Relaxed point defects in Na4TaBi3O12 (R-3)

Each is one defect in a periodic cell, named by the atoms that it adds and removes. Nearby atoms may have rearranged, and its site needn't be the most stable one. Unless it was free, the lattice is the bulk crystal's, which may come from another functional.

One interstitial O atom (Bi12Na16O49Ta4, charge -2), loosely relaxed in r2SCAN:
81
Lattice="-5.5384 -9.5929 0 -11.0769 0 0 0 -6.3952 -10.5268" pbc="T T T"
Na -5.54 -9.596 -10.369
Na -13.822 -14.426 -10.026
Na -8.288 -14.35 -10.024
Na -11.121 -9.597 -10.025
O -14.999 -12.629 -9.173
O -6.554 -11.498 -9.18
O -8.974 -9.476 -9.173
O -3.38 -9.52 -9.182
O -6.676 -7.766 -9.181
O -3.716 -6.678 -9.175
O -6.162 -14.417 -9.072
O -12.124 -7.727 -9.068
O -9.399 -6.639 -9.069
O -11.81 -14.136 -8.821
O -9.546 -12.754 -8.823
O -11.873 -11.484 -8.819
Bi -13.8 -11.228 -8.119
Bi -8.362 -11.214 -8.119
Ta -11.076 -6.396 -8.117
Bi -5.529 -6.34 -8.122
Bi -5.543 -12.793 -7.771
Bi -8.304 -7.988 -7.771
Bi -2.764 -7.998 -7.77
Ta -11.075 -12.794 -7.222
O -13.001 -12.61 -6.759
O -4.44 -11.31 -6.789
O -9.956 -11.218 -6.755
O -7.576 -9.688 -6.787
O -4.602 -7.786 -6.791
O -10.121 -7.654 -6.768
O -1.567 -6.59 -6.768
O -4.723 -4.958 -6.767
O -10.463 -4.941 -6.767
O -7.328 -12.531 -6.717
O -13.174 -9.675 -6.718
O -7.184 -6.572 -6.718
Na -5.538 -9.595 -5.667
Na -11.09 -9.527 -5.654
Na -2.701 -4.819 -5.651
Na -8.356 -4.847 -5.649
O -5.54 -3.212 -5.262
Na -13.913 -11.17 -4.874
Na -8.26 -11.145 -4.873
Na -5.523 -6.463 -4.874
Na -11.078 -6.396 -4.856
O -11.881 -11.036 -3.772
O -6.153 -11.048 -3.756
O -15.049 -9.398 -3.759
O -9.429 -9.418 -3.808
O -6.494 -8.334 -3.756
O -3.44 -6.314 -3.807
O -6.66 -4.782 -3.761
O -9.286 -3.459 -3.807
O -3.613 -3.379 -3.762
O -12.015 -8.206 -3.738
O -9.043 -6.303 -3.735
O -12.175 -4.68 -3.734
Ta -5.54 -3.201 -3.303
Bi -13.851 -7.993 -2.756
Bi -8.312 -8.002 -2.754
Bi -11.071 -3.195 -2.754
Bi -11.087 -9.653 -2.409
Ta -5.539 -9.592 -2.408
Bi -8.257 -4.777 -2.403
Bi -2.814 -4.763 -2.404
O -4.741 -4.508 -1.704
O -7.07 -3.235 -1.705
O -4.808 -1.857 -1.704
O -7.215 -9.35 -1.454
O -4.49 -8.263 -1.456
O -10.453 -1.571 -1.453
O -12.9 -9.318 -1.355
O -1.615 -3.361 -1.352
O -9.941 -8.23 -1.345
O -13.233 -6.472 -1.344
O -7.647 -6.516 -1.347
O -10.062 -4.49 -1.342
Na -5.497 -6.394 -0.5
Na -8.328 -1.641 -0.499
Na -2.796 -1.564 -0.502
Na -11.074 -6.397 -0.156

One interstitial O atom (Bi12Na16O49Ta4, charge -1, atomic moments summing to 0.9 μB), loosely relaxed in r2SCAN:
81
Lattice="-5.5384 -9.5929 0 -11.0769 0 0 0 -6.3952 -10.5268" pbc="T T T"
Na -5.548 -9.589 -10.308
Na -13.813 -14.421 -10.041
Na -8.291 -14.332 -10.031
Na -11.12 -9.587 -10.035
O -14.998 -12.621 -9.161
O -6.55 -11.484 -9.175
O -8.972 -9.457 -9.17
O -3.413 -9.468 -9.164
O -6.167 -14.401 -9.073
O -12.128 -7.711 -9.062
O -6.665 -7.739 -9.146
O -9.393 -6.621 -9.067
O -3.72 -6.619 -9.118
O -9.557 -12.699 -8.871
O -11.932 -11.493 -8.9
O -11.771 -14.131 -8.846
Bi -13.834 -11.186 -8.133
Bi -8.356 -11.189 -8.126
Ta -11.073 -6.377 -8.124
Bi -5.531 -6.321 -8.068
Bi -5.556 -12.785 -7.765
Bi -8.307 -7.966 -7.763
Bi -2.756 -7.965 -7.75
Ta -11.093 -12.739 -7.349
O -12.965 -12.537 -6.763
O -4.449 -11.299 -6.785
O -10.011 -11.193 -6.802
O -7.596 -9.678 -6.778
O -10.119 -7.632 -6.766
O -1.553 -6.569 -6.755
O -10.461 -4.922 -6.767
O -7.359 -12.522 -6.728
O -13.174 -9.661 -6.727
O -4.584 -7.724 -6.735
O -7.188 -6.545 -6.696
O -4.78 -4.843 -6.699
Na -5.551 -9.588 -5.663
Na -11.08 -9.486 -5.695
Na -8.349 -4.809 -5.656
Na -2.692 -4.826 -5.649
O -5.54 -3.203 -5.264
Na -13.923 -11.164 -4.876
Na -8.265 -11.182 -4.869
Na -11.065 -6.404 -4.862
Na -5.535 -6.506 -4.829
O -11.833 -11.149 -3.827
O -6.154 -11.068 -3.758
O -15.062 -9.421 -3.77
O -9.427 -9.447 -3.829
O -6.497 -8.359 -3.758
O -12.031 -8.268 -3.79
O -3.441 -6.329 -3.798
O -9.255 -3.469 -3.797
O -3.651 -3.453 -3.762
O -9.02 -6.313 -3.746
O -6.604 -4.801 -3.721
O -12.166 -4.691 -3.741
Ta -5.522 -3.254 -3.176
Bi -13.86 -8.026 -2.775
Bi -8.309 -8.025 -2.762
Bi -11.059 -3.206 -2.76
Bi -11.083 -9.671 -2.457
Ta -5.542 -9.613 -2.401
Bi -8.26 -4.802 -2.399
Bi -2.781 -4.804 -2.392
O -7.058 -3.292 -1.654
O -4.844 -1.86 -1.679
O -4.683 -4.498 -1.625
O -7.222 -9.37 -1.458
O -4.487 -8.28 -1.462
O -10.448 -1.59 -1.451
O -12.895 -9.373 -1.408
O -9.951 -8.252 -1.378
O -13.201 -6.523 -1.361
O -7.644 -6.535 -1.354
O -1.617 -3.369 -1.365
O -10.066 -4.507 -1.349
Na -5.495 -6.404 -0.49
Na -8.324 -1.659 -0.493
Na -2.804 -1.571 -0.484
Na -11.067 -6.402 -0.218

One interstitial Ta atom (Bi12Na16O48Ta5, charge +5), loosely relaxed in r2SCAN:
81
Lattice="-5.5384 -9.5929 0 -11.0769 0 0 0 -6.3952 -10.5268" pbc="T T T"
Na -13.877 -14.47 -10.122
Na -8.222 -14.376 -10.121
Na -11.131 -9.524 -10.12
Na -5.538 -9.593 -9.84
O -6.106 -14.374 -9.097
O -12.191 -7.7 -9.094
O -9.387 -6.711 -9.094
O -11.719 -14.319 -9.038
O -14.858 -12.662 -8.98
O -9.431 -12.587 -9.041
O -12.076 -11.472 -9.043
O -6.456 -11.473 -9.023
O -9.074 -9.579 -8.978
O -3.452 -9.446 -9.022
O -6.704 -7.861 -9.02
O -3.754 -6.538 -8.978
Ta -11.075 -6.397 -8.199
Ta -11.074 -12.79 -8.137
Bi -8.233 -11.178 -7.974
Bi -13.895 -11.133 -7.976
Bi -5.56 -6.47 -7.973
Bi -5.518 -12.852 -7.685
Bi -8.367 -7.981 -7.681
Bi -2.724 -7.948 -7.681
O -10.161 -7.609 -6.758
O -1.505 -6.58 -6.759
O -10.48 -4.998 -6.761
O -7.38 -12.58 -6.67
O -13.107 -9.698 -6.666
O -7.199 -6.507 -6.666
O -12.556 -12.527 -6.588
O -10.109 -11.641 -6.588
O -4.385 -11.429 -6.587
O -7.704 -9.675 -6.583
O -4.52 -7.676 -6.581
O -5.026 -4.613 -6.588
Na -10.995 -9.439 -5.784
Na -2.673 -4.947 -5.788
Na -8.482 -4.808 -5.786
Na -5.537 -9.596 -5.608
Ta -5.539 -3.2 -5.262
Na -11.079 -6.395 -4.918
Na -8.133 -11.182 -4.74
Na -13.942 -11.043 -4.74
Na -5.621 -6.554 -4.739
O -11.588 -11.378 -3.937
O -9.417 -9.485 -3.858
O -12.095 -8.315 -3.941
O -8.911 -6.316 -3.941
O -3.509 -6.294 -3.861
O -12.229 -4.562 -3.939
O -6.505 -4.351 -3.938
O -4.058 -3.463 -3.935
O -9.234 -3.411 -3.856
O -6.134 -10.994 -3.765
O -15.11 -9.413 -3.765
O -6.455 -8.384 -3.767
Bi -13.895 -8.042 -2.844
Bi -8.249 -8.012 -2.844
Bi -11.095 -3.139 -2.84
Bi -2.722 -4.858 -2.552
Bi -11.053 -9.521 -2.549
Bi -8.383 -4.812 -2.55
Ta -5.54 -3.198 -2.388
Ta -5.541 -9.596 -2.326
O -12.86 -9.451 -1.547
O -9.911 -8.127 -1.503
O -13.165 -6.544 -1.504
O -7.54 -6.412 -1.549
O -10.16 -4.518 -1.501
O -4.54 -4.518 -1.483
O -7.183 -3.404 -1.485
O -1.757 -3.331 -1.547
O -4.896 -1.672 -1.484
O -7.228 -9.281 -1.431
O -4.426 -8.291 -1.431
O -10.509 -1.618 -1.427
Na -11.081 -6.396 -0.684
Na -5.484 -6.466 -0.405
Na -8.393 -1.615 -0.404
Na -2.738 -1.524 -0.404

One interstitial Bi atom (Bi13Na16O48Ta4, charge +5), loosely relaxed in r2SCAN:
81
Lattice="-5.5384 -9.5929 0 -11.0769 0 0 0 -6.3952 -10.5268" pbc="T T T"
Na -5.578 -6.456 -10.523
Bi -8.21 -14.353 -10.177
Na -11.067 -9.555 -10.079
Na -5.518 -9.625 -10.104
Na -13.808 -14.35 -10.05
O -6.483 -11.488 -9.162
O -12.102 -7.633 -9.152
O -6.351 -14.369 -9.12
O -9.291 -12.808 -9.149
O -14.954 -12.593 -9.118
O -11.988 -11.582 -9.112
O -8.921 -9.475 -9.12
O -3.389 -9.378 -9.122
O -9.305 -6.641 -9.075
O -3.646 -6.397 -9.11
O -11.629 -14.322 -8.996
O -6.508 -7.744 -8.947
Ta -10.978 -6.412 -8.151
Bi -8.251 -11.164 -8.092
Bi -13.803 -11.145 -8.128
Ta -11.156 -12.786 -7.711
Bi -5.495 -12.708 -7.72
Bi -8.268 -7.98 -7.708
Bi -2.611 -7.961 -7.743
Bi -5.525 -6.32 -7.732
O -10 -11.443 -6.969
O -10.4 -4.907 -6.931
O -12.763 -12.539 -6.769
O -13.016 -9.693 -6.792
O -10.138 -7.655 -6.817
O -1.472 -6.53 -6.794
O -7.325 -12.531 -6.734
O -4.346 -11.287 -6.721
O -7.617 -9.689 -6.683
O -4.376 -7.659 -6.633
O -4.893 -4.675 -6.624
O -7.22 -6.571 -6.519
Na -10.934 -9.612 -5.896
Na -2.731 -4.812 -5.686
Na -5.503 -9.561 -5.569
Na -8.329 -4.688 -5.633
Na -11.06 -6.341 -4.894
Na -8.177 -11.244 -4.801
Na -13.796 -11.102 -4.843
Na -5.54 -6.355 -4.612
O -11.609 -11.259 -3.96
O -12.056 -8.228 -3.952
O -9.335 -9.344 -3.912
O -3.433 -6.28 -3.809
O -12.144 -4.562 -3.846
O -3.795 -3.444 -3.816
O -9.193 -3.342 -3.754
O -6.173 -10.934 -3.654
O -15.033 -9.428 -3.656
O -8.95 -6.185 -3.683
O -6.557 -4.568 -3.666
O -6.394 -8.275 -3.64
Bi -8.238 -7.928 -2.853
Ta -5.45 -3.193 -2.865
Bi -11.076 -9.637 -2.77
Bi -13.832 -7.964 -2.778
Bi -11.036 -3.121 -2.785
Bi -2.708 -4.76 -2.479
Ta -5.453 -9.564 -2.285
Bi -8.242 -4.645 -2.346
O -4.878 -1.624 -1.573
O -12.748 -9.343 -1.512
O -4.494 -4.339 -1.47
O -4.395 -8.249 -1.366
O -13.166 -6.482 -1.417
O -10.043 -4.428 -1.35
O -1.57 -3.369 -1.414
O -7.002 -3.267 -1.435
O -10.47 -1.55 -1.366
O -7.248 -9.204 -1.267
O -9.783 -8.194 -1.301
O -7.589 -6.518 -1.239
Na -11.112 -6.259 -0.493
Na -5.286 -6.258 -0.526
Na -2.73 -1.702 -0.528
Na -8.362 -1.604 -0.482

One interstitial Bi atom (Bi13Na16O48Ta4, charge +4, atomic moments summing to 0.9 μB), loosely relaxed in r2SCAN:
81
Lattice="-5.5384 -9.5929 0 -11.0769 0 0 0 -6.3952 -10.5268" pbc="T T T"
Na -5.588 -6.441 -10.517
Bi -8.193 -14.338 -10.136
Na -5.52 -9.621 -10.108
Na -11.072 -9.542 -10.08
Na -13.812 -14.353 -10.05
O -6.494 -11.5 -9.157
O -6.225 -14.359 -9.115
O -9.366 -12.715 -9.121
O -14.943 -12.594 -9.112
O -11.973 -11.564 -9.093
O -8.936 -9.47 -9.104
O -3.382 -9.393 -9.112
O -12.112 -7.617 -9.132
O -9.304 -6.638 -9.065
O -11.606 -14.322 -8.986
O -3.707 -6.476 -9.045
O -6.523 -7.746 -8.946
Bi -8.258 -11.162 -8.08
Bi -13.791 -11.148 -8.117
Ta -10.978 -6.398 -8.133
Ta -11.119 -12.78 -7.7
Bi -5.489 -12.725 -7.718
Bi -8.268 -7.976 -7.703
Bi -2.634 -7.96 -7.724
Bi -5.515 -6.336 -7.723
O -9.991 -11.441 -6.899
O -10.391 -4.911 -6.875
O -12.753 -12.534 -6.773
O -13.021 -9.686 -6.771
O -10.128 -7.651 -6.799
O -1.482 -6.517 -6.79
O -7.327 -12.548 -6.737
O -4.345 -11.293 -6.719
O -7.605 -9.687 -6.682
O -4.391 -7.675 -6.584
O -4.889 -4.68 -6.611
O -7.218 -6.566 -6.515
Na -10.938 -9.6 -5.874
Na -2.734 -4.814 -5.668
Na -5.492 -9.567 -5.577
Na -8.32 -4.683 -5.643
Na -11.048 -6.338 -4.894
Na -8.183 -11.247 -4.814
Na -13.785 -11.103 -4.84
Na -5.542 -6.345 -4.61
O -9.33 -9.358 -3.958
O -12.059 -8.223 -3.956
O -11.603 -11.239 -3.944
O -3.439 -6.279 -3.799
O -12.153 -4.573 -3.837
O -3.789 -3.431 -3.795
O -9.195 -3.346 -3.766
O -6.16 -10.955 -3.685
O -15.026 -9.429 -3.68
O -6.385 -8.278 -3.687
O -8.938 -6.192 -3.737
O -6.553 -4.533 -3.696
Bi -8.234 -7.939 -2.887
Ta -5.455 -3.173 -2.856
Bi -11.046 -9.603 -2.757
Bi -13.831 -7.974 -2.786
Bi -11.036 -3.13 -2.789
Bi -2.719 -4.762 -2.466
Bi -8.238 -4.67 -2.374
Ta -5.467 -9.568 -2.314
O -4.889 -1.62 -1.558
O -12.755 -9.348 -1.52
O -4.51 -4.352 -1.465
O -7.243 -9.228 -1.353
O -4.405 -8.255 -1.389
O -9.846 -8.213 -1.419
O -13.166 -6.488 -1.414
O -10.041 -4.437 -1.368
O -1.574 -3.365 -1.413
O -7.012 -3.28 -1.445
O -10.47 -1.552 -1.383
O -7.586 -6.501 -1.318
Na -11.109 -6.258 -0.482
Na -5.305 -6.275 -0.514
Na -2.736 -1.691 -0.527
Na -8.364 -1.612 -0.483

O in place of one Na atom (Bi12Na15O49Ta4, charge +1), loosely relaxed in r2SCAN:
80
Lattice="-5.5384 -9.5929 0 -11.0769 0 0 0 -6.3952 -10.5268" pbc="T T T"
Na -5.572 -9.575 -10.153
Na -13.845 -14.478 -10.069
Na -11.138 -9.628 -10.141
Na -8.292 -14.364 -10.039
O -6.565 -11.448 -9.112
O -3.442 -9.559 -9.148
O -9.075 -9.48 -9.121
O -12.178 -7.757 -9.093
O -6.75 -7.802 -9.13
O -3.778 -6.669 -9.121
O -11.735 -14.22 -9.046
O -14.987 -12.721 -9.009
O -9.544 -12.625 -9.034
O -12.025 -11.546 -9.047
O -9.464 -6.564 -8.953
O -6.129 -14.405 -8.867
Bi -13.826 -11.238 -8.064
Bi -8.404 -11.17 -8.082
Bi -5.601 -6.375 -8.096
Ta -11.202 -6.524 -8.027
Bi -2.86 -8.036 -7.759
Ta -11.095 -12.807 -7.652
Bi -5.619 -12.715 -7.714
Bi -8.382 -7.967 -7.74
O -10.216 -7.728 -6.775
O -1.715 -6.622 -6.788
O -12.786 -12.556 -6.723
O -7.429 -12.534 -6.71
O -10.057 -11.457 -6.725
O -4.421 -11.366 -6.672
O -13.168 -9.696 -6.73
O -7.697 -9.68 -6.716
O -4.667 -7.753 -6.732
O -7.25 -6.522 -6.723
O -4.95 -4.806 -6.737
O -10.699 -4.948 -6.461
Na -2.84 -4.902 -5.758
Na -11.035 -9.511 -5.651
Na -5.578 -9.584 -5.621
Na -8.313 -4.784 -5.64
O -10.956 -5.323 -5.015
Na -8.285 -11.234 -4.816
Na -13.723 -11.106 -4.837
Na -5.6 -6.434 -4.834
O -11.923 -4.487 -4.397
O -11.609 -11.23 -3.817
O -6.147 -10.989 -3.783
O -15.027 -9.452 -3.769
O -9.341 -9.501 -3.753
O -11.998 -8.36 -3.816
O -8.793 -6.303 -3.828
O -3.412 -6.338 -3.836
O -6.511 -4.558 -3.785
O -3.776 -3.52 -3.775
O -9.068 -3.371 -3.824
O -6.427 -8.336 -3.73
Ta -5.507 -3.197 -2.875
Bi -10.921 -3.12 -2.91
Bi -13.795 -8.082 -2.821
Bi -8.255 -8.008 -2.763
Bi -11.016 -9.637 -2.421
Ta -5.509 -9.57 -2.374
Bi -2.886 -4.887 -2.401
Bi -8.208 -4.814 -2.447
O -1.601 -3.43 -1.701
O -4.41 -8.255 -1.465
O -10.094 -4.528 -1.527
O -7.059 -3.351 -1.512
O -4.855 -1.796 -1.48
O -10.447 -1.606 -1.472
O -12.855 -9.403 -1.41
O -7.165 -9.321 -1.408
O -9.896 -8.187 -1.387
O -13.127 -6.532 -1.444
O -7.572 -6.499 -1.365
O -4.635 -4.504 -1.433
Na -8.323 -1.669 -0.463
Na -2.743 -1.585 -0.497
Na -11.038 -6.411 -0.388
Na -5.492 -6.443 -0.402

O in place of one Na atom (Bi12Na15O49Ta4, charge +3), loosely relaxed in r2SCAN:
80
Lattice="-5.5384 -9.5929 0 -11.0769 0 0 0 -6.3952 -10.5268" pbc="T T T"
Na -5.549 -9.568 -10.126
Na -13.815 -14.49 -9.969
Na -8.312 -14.3 -9.961
Na -11.107 -9.593 -10.035
O -6.137 -14.406 -9.098
O -14.939 -12.655 -9.131
O -9.529 -12.582 -9.055
O -12.013 -11.535 -9.085
O -6.507 -11.485 -9.122
O -9.002 -9.512 -9.071
O -3.412 -9.477 -9.134
O -12.167 -7.685 -9.098
O -9.411 -6.697 -9.078
O -11.715 -14.237 -9.005
O -6.667 -7.811 -9.037
O -3.771 -6.613 -9.021
Bi -13.825 -11.198 -8.112
Bi -8.306 -11.211 -8.062
Ta -11.065 -6.389 -8.135
Bi -5.58 -6.364 -7.951
Bi -5.515 -12.819 -7.756
Ta -11.07 -12.762 -7.677
Bi -8.339 -7.998 -7.696
Bi -2.738 -7.981 -7.743
O -12.752 -12.496 -6.751
O -10.174 -7.666 -6.76
O -1.568 -6.563 -6.762
O -10.434 -4.961 -6.777
O -7.327 -12.565 -6.715
O -9.99 -11.466 -6.719
O -4.372 -11.388 -6.726
O -13.124 -9.682 -6.74
O -7.657 -9.703 -6.662
O -7.259 -6.541 -6.667
O -4.912 -4.742 -6.742
O -4.546 -7.739 -6.642
Na -11.027 -9.587 -5.759
Na -2.843 -4.793 -5.795
Na -5.505 -9.668 -5.748
Na -8.268 -4.752 -5.732
Na -13.771 -11.206 -4.93
Na -8.298 -11.219 -4.871
Na -11.08 -6.371 -4.937
O -5.363 -6.984 -4.455
O -11.643 -11.138 -3.853
O -6.706 -4.41 -3.86
O -3.878 -3.51 -3.855
O -6.146 -10.976 -3.753
O -9.337 -9.372 -3.833
O -12.016 -8.258 -3.803
O -6.089 -7.968 -3.834
O -4.255 -6.64 -3.816
O -8.997 -6.216 -3.834
O -12.35 -4.639 -3.818
O -9.298 -3.38 -3.847
O -15.015 -9.556 -3.737
Ta -5.59 -3.167 -2.953
Bi -11.097 -3.205 -2.858
Bi -8.366 -7.87 -2.769
Bi -13.806 -8.185 -2.745
Bi -8.293 -4.697 -2.455
Bi -10.996 -9.644 -2.44
Bi -2.836 -4.595 -2.373
Ta -5.415 -9.738 -2.312
O -7.168 -9.243 -1.701
O -13.319 -6.46 -1.655
O -7.555 -6.426 -1.471
O -10.152 -4.53 -1.475
O -4.698 -4.485 -1.537
O -7.083 -3.288 -1.522
O -4.828 -1.797 -1.549
O -12.799 -9.395 -1.381
O -4.382 -8.373 -1.412
O -9.917 -8.163 -1.392
O -1.642 -3.211 -1.441
O -10.43 -1.654 -1.373
Na -11.11 -6.402 -0.366
Na -5.455 -6.44 -0.424
Na -2.801 -1.457 -0.392
Na -8.278 -1.646 -0.337

O in place of one Na atom (Bi12Na15O49Ta4, charge -1), loosely relaxed in r2SCAN:
80
Lattice="-5.5384 -9.5929 0 -11.0769 0 0 0 -6.3952 -10.5268" pbc="T T T"
Na -5.521 -9.55 -10.179
Na -13.8 -14.452 -10.101
Na -11.126 -9.578 -10.082
Na -8.289 -14.308 -10.006
O -6.128 -14.406 -9.096
O -14.922 -12.67 -9.105
O -9.509 -12.591 -9.067
O -11.982 -11.5 -9.056
O -6.455 -11.469 -9.112
O -9 -9.506 -9.127
O -3.405 -9.492 -9.139
O -6.641 -7.787 -9.112
O -12.131 -7.709 -9.121
O -9.388 -6.677 -9.12
O -3.719 -6.587 -9.105
O -11.704 -14.205 -9.018
Ta -11.048 -6.402 -8.165
Bi -13.802 -11.199 -8.1
Bi -8.291 -11.211 -8.104
Bi -5.531 -6.343 -8.015
Bi -8.3 -7.991 -7.772
Bi -2.734 -7.957 -7.781
Ta -11.05 -12.76 -7.666
Bi -5.507 -12.835 -7.743
O -7.348 -12.607 -6.753
O -9.978 -11.421 -6.751
O -13.119 -9.663 -6.752
O -7.597 -9.71 -6.763
O -10.133 -7.685 -6.807
O -1.532 -6.561 -6.8
O -7.252 -6.5 -6.767
O -10.39 -4.98 -6.793
O -4.853 -4.726 -6.773
O -12.73 -12.499 -6.732
O -4.349 -11.405 -6.717
O -4.525 -7.718 -6.743
Na -5.368 -9.599 -5.87
Na -11.03 -9.565 -5.708
Na -2.866 -4.89 -5.662
Na -8.183 -4.783 -5.609
Na -11.078 -6.384 -4.913
Na -13.776 -11.147 -4.83
Na -8.261 -11.124 -4.825
O -6.621 -8.938 -4.22
O -6.165 -11.154 -3.845
O -11.618 -11.146 -3.839
O -15.024 -9.423 -3.839
O -9.397 -9.308 -3.773
O -12.052 -8.246 -3.817
O -3.435 -6.287 -3.821
O -12.182 -4.671 -3.785
O -6.632 -4.4 -3.779
O -9.239 -3.364 -3.776
O -3.795 -3.414 -3.796
O -9.057 -6.165 -3.71
O -6.391 -7.645 -3.559
Ta -5.486 -3.156 -2.895
Bi -13.899 -8.002 -2.802
Bi -11.086 -3.195 -2.78
Bi -8.368 -7.836 -2.669
Ta -5.584 -9.585 -2.6
Bi -11.078 -9.578 -2.449
Bi -2.791 -4.807 -2.449
Bi -8.251 -4.649 -2.392
O -7.237 -9.27 -1.571
O -12.903 -9.375 -1.453
O -4.47 -8.317 -1.505
O -4.622 -4.442 -1.51
O -7.056 -3.23 -1.466
O -4.849 -1.715 -1.517
O -10.531 -1.512 -1.539
O -13.219 -6.506 -1.382
O -1.678 -3.352 -1.418
O -9.991 -8.132 -1.333
O -7.656 -6.347 -1.293
O -10.077 -4.421 -1.349
Na -5.453 -6.432 -0.498
Na -8.416 -1.578 -0.477
Na -2.75 -1.511 -0.493
Na -11.101 -6.341 -0.364

O in place of one Na atom (Bi12Na15O49Ta4, charge +2, atomic moments summing to 0.9 μB), loosely relaxed in r2SCAN:
80
Lattice="-5.5384 -9.5929 0 -11.0769 0 0 0 -6.3952 -10.5268" pbc="T T T"
Na -5.576 -9.568 -10.152
Na -13.83 -14.472 -10.081
Na -11.137 -9.666 -10.104
Na -8.298 -14.356 -10.048
O -12.035 -11.56 -9.057
O -6.583 -11.445 -9.129
O -3.446 -9.555 -9.141
O -9.074 -9.472 -9.11
O -12.168 -7.789 -9.149
O -6.738 -7.811 -9.117
O -3.758 -6.664 -9.108
O -11.731 -14.229 -9.048
O -14.999 -12.724 -9.013
O -9.551 -12.625 -9.035
O -9.436 -6.566 -8.96
O -6.129 -14.417 -8.802
Bi -13.827 -11.237 -8.071
Bi -8.417 -11.169 -8.082
Ta -11.19 -6.591 -8.098
Bi -5.593 -6.379 -8.094
Ta -11.103 -12.81 -7.66
Bi -5.628 -12.681 -7.738
Bi -8.367 -7.978 -7.724
Bi -2.865 -8.035 -7.747
O -10.229 -7.749 -6.802
O -1.668 -6.629 -6.806
O -7.422 -12.553 -6.716
O -12.788 -12.54 -6.723
O -10.057 -11.47 -6.723
O -4.423 -11.368 -6.673
O -13.166 -9.694 -6.731
O -7.692 -9.7 -6.707
O -4.656 -7.741 -6.715
O -7.238 -6.538 -6.709
O -4.978 -4.805 -6.729
O -10.589 -4.977 -6.312
Na -2.892 -4.904 -5.79
Na -11.039 -9.53 -5.661
Na -5.577 -9.589 -5.621
Na -8.181 -4.767 -5.621
O -11.09 -5.418 -5.092
Na -8.279 -11.244 -4.812
Na -13.742 -11.106 -4.842
Na -5.574 -6.444 -4.834
O -11.857 -4.515 -4.48
O -3.383 -6.319 -3.854
O -11.62 -11.227 -3.831
O -6.143 -11.02 -3.755
O -9.351 -9.5 -3.77
O -15.038 -9.44 -3.768
O -11.994 -8.342 -3.827
O -8.847 -6.274 -3.825
O -6.52 -4.557 -3.788
O -3.779 -3.529 -3.767
O -9.115 -3.393 -3.829
O -6.441 -8.34 -3.743
Ta -5.514 -3.181 -2.882
Bi -13.795 -8.066 -2.837
Bi -8.277 -8.003 -2.785
Bi -10.882 -3.064 -2.8
Bi -11.023 -9.629 -2.431
Ta -5.514 -9.526 -2.365
Bi -2.918 -4.893 -2.372
Bi -8.2 -4.81 -2.441
O -1.594 -3.442 -1.712
O -4.425 -8.216 -1.477
O -10.079 -4.509 -1.482
O -7.073 -3.329 -1.527
O -4.866 -1.79 -1.494
O -12.866 -9.396 -1.432
O -7.172 -9.3 -1.415
O -9.902 -8.181 -1.402
O -13.132 -6.53 -1.439
O -7.569 -6.506 -1.391
O -4.658 -4.494 -1.415
O -10.431 -1.549 -1.415
Na -2.754 -1.57 -0.497
Na -11.044 -6.419 -0.386
Na -5.499 -6.427 -0.408
Na -8.302 -1.649 -0.43

O in place of one Ta atom (Bi12Na16O49Ta3, charge +1, atomic moments summing to 1.7 μB), loosely relaxed in r2SCAN:
80
Lattice="-5.5384 -9.5929 0 -11.0769 0 0 0 -6.3952 -10.5268" pbc="T T T"
Na -13.789 -14.245 -10.162
Na -11.041 -9.705 -10.166
Na -8.277 -14.367 -10.089
Na -5.529 -9.633 -10.126
O -5.708 -14.588 -9.345
O -9.506 -6.453 -9.259
O -8.903 -9.572 -9.215
O -6.737 -7.729 -9.23
O -11.728 -14.159 -9.06
O -6.458 -11.715 -9.107
O -3.147 -9.289 -9.065
O -9.502 -12.657 -9.028
O -14.895 -12.553 -9.045
O -11.978 -11.466 -8.996
O -3.701 -6.602 -9.039
O -10.756 -6.099 -8.783
Bi -8.26 -11.29 -8.082
O -11.263 -8.437 -8.082
Bi -5.58 -6.316 -8.13
Bi -13.794 -11.095 -8.016
Bi -8.297 -8.047 -7.848
Ta -11.085 -12.752 -7.653
Bi -5.41 -12.857 -7.575
Bi -2.828 -7.874 -7.48
O -10.493 -8.191 -7.077
O -7.602 -9.703 -6.774
O -7.329 -6.5 -6.824
O -7.316 -12.575 -6.677
O -12.723 -12.426 -6.679
O -9.953 -11.48 -6.731
O -4.418 -11.232 -6.716
O -4.776 -7.733 -6.735
O -1.771 -6.437 -6.661
O -5.031 -4.789 -6.717
O -10.245 -4.81 -6.564
O -13.252 -9.647 -6.534
Na -8.205 -4.674 -5.653
Na -2.904 -4.734 -5.676
Na -11.171 -9.887 -5.56
Na -5.582 -9.591 -5.599
Na -11.179 -6.298 -5.034
Na -8.257 -11.236 -4.805
Na -13.918 -11.128 -4.779
Na -5.616 -6.424 -4.814
O -12.047 -8.273 -3.855
O -11.77 -11.221 -3.759
O -6.162 -11.011 -3.754
O -9.443 -9.484 -3.819
O -15.083 -9.399 -3.767
O -6.5 -8.343 -3.757
O -8.99 -6.322 -3.843
O -3.525 -6.267 -3.819
O -12.248 -4.567 -3.848
O -6.612 -4.555 -3.787
O -9.233 -3.389 -3.763
O -3.88 -3.43 -3.793
Ta -5.564 -3.21 -2.859
Bi -13.873 -7.977 -2.843
Bi -8.315 -8.024 -2.796
Bi -11.084 -3.163 -2.803
Bi -11.111 -9.607 -2.453
Bi -8.313 -4.822 -2.457
Bi -2.787 -4.757 -2.463
Ta -5.544 -9.577 -2.37
O -12.93 -9.326 -1.451
O -4.481 -8.22 -1.496
O -13.181 -6.474 -1.461
O -4.587 -4.42 -1.47
O -7.089 -3.45 -1.468
O -4.978 -1.758 -1.478
O -7.235 -9.342 -1.43
O -9.94 -8.206 -1.406
O -7.605 -6.514 -1.433
O -10.134 -4.537 -1.44
O -1.663 -3.3 -1.432
O -10.468 -1.572 -1.434
Na -8.271 -1.692 -0.636
Na -5.435 -6.332 -0.512
Na -2.93 -1.551 -0.512
Na -11.067 -6.406 -0.407
